Relaxed crystal structures

YFeSi2 (P21/m), no spin, relaxed in r2SCAN:
{"group": "P2_1/m", "cell": {"a": 4.251, "b": 3.956, "c": 7.906, "beta": 103.55}, "sites": [["Y", "2e", 0.1053, 0.25, 0.2075], ["Fe", "2e", 0.3849, 0.25, 0.6088], ["Si", "2e", 0.4557, 0.25, 0.9011], ["Si", "2e", 0.8281, 0.25, 0.5045]]}

YNiBeSi (Cmcm), relaxed in PBEsol:
{"group": "Cmcm", "cell": {"a": 4.034, "b": 14.953, "c": 3.956}, "sites": [["Y", "4c", 0, 0.1061, 0.25], ["Ni", "4c", 0, 0.3023, 0.25], ["Si", "4c", 0, 0.4522, 0.25], ["Be", "4c", 0, 0.7493, 0.25]]}

YCoAlSi (Cmcm), relaxed in PBEsol:
{"group": "Cmcm", "cell": {"a": 4.014, "b": 17.273, "c": 3.856}, "sites": [["Y", "4c", 0, 0.1038, 0.25], ["Co", "4c", 0, 0.3323, 0.25], ["Si", "4c", 0, 0.4597, 0.25], ["Al", "4c", 0, 0.7513, 0.25]]}

ThNiGeSi (Cmcm), relaxed in PBEsol:
{"group": "Cmcm", "cell": {"a": 4.159, "b": 16.396, "c": 4.128}, "sites": [["Th", "4c", 0, 0.1045, 0.25], ["Ni", "4c", 0, 0.3245, 0.25], ["Si", "4c", 0, 0.4616, 0.25], ["Ge", "4c", 0, 0.7508, 0.25]]}
